Relaxed structures: P63/mmc Ti(0001) on P6/mmm TiB2(0001)

1 cell of Ti(0001) on 1 of TiB2(0001), with [2-1-10] along [11-20]; the film is strained by +3.3% and +3.3% in the plane and −2.1% along its normal. The learned potential PET-MAD placed the film on the substrate, for up to three pairs of terminations. DFT then relaxed up to 6 Å on each side of the interface, with the rest of the substrate held and the rest of the film rigid, and the same atoms of each slab alone.

The interface (B8Ti9), relaxed in r2SCAN+rVV10:
17
Lattice="3.0264 0 0 -1.5132 2.621 0 0 0 35.84" pbc="T T F"
Ti 3.024 0 7.017
B 1.511 0.873 8.589
B -0.002 1.746 8.589
Ti 3.026 0 10.217
B 1.513 0.874 11.811
B 0 1.747 11.811
Ti 0 0 13.421
B 1.514 0.873 15.025
B 0 1.748 15.026
Ti -1.513 2.62 16.629
B 1.515 0.873 18.259
B 0.001 1.747 18.255
Ti -1.511 2.62 19.835
Ti 1.507 0.874 22.171
Ti 1.513 2.619 24.393
Ti 1.514 0.871 26.702
Ti 3.015 0.001 28.824

The strained slab of P63/mmc Ti(0001) alone (Ti5), relaxed in r2SCAN+rVV10:
5
Lattice="3.0264 0 0 -1.5132 2.621 0 0 0 22.4" pbc="T T F"
Ti 3.017 0.005 6.796
Ti 1.516 0.872 8.902
Ti -1.507 2.617 11.197
Ti 1.52 0.868 13.505
Ti 1.508 2.619 15.627
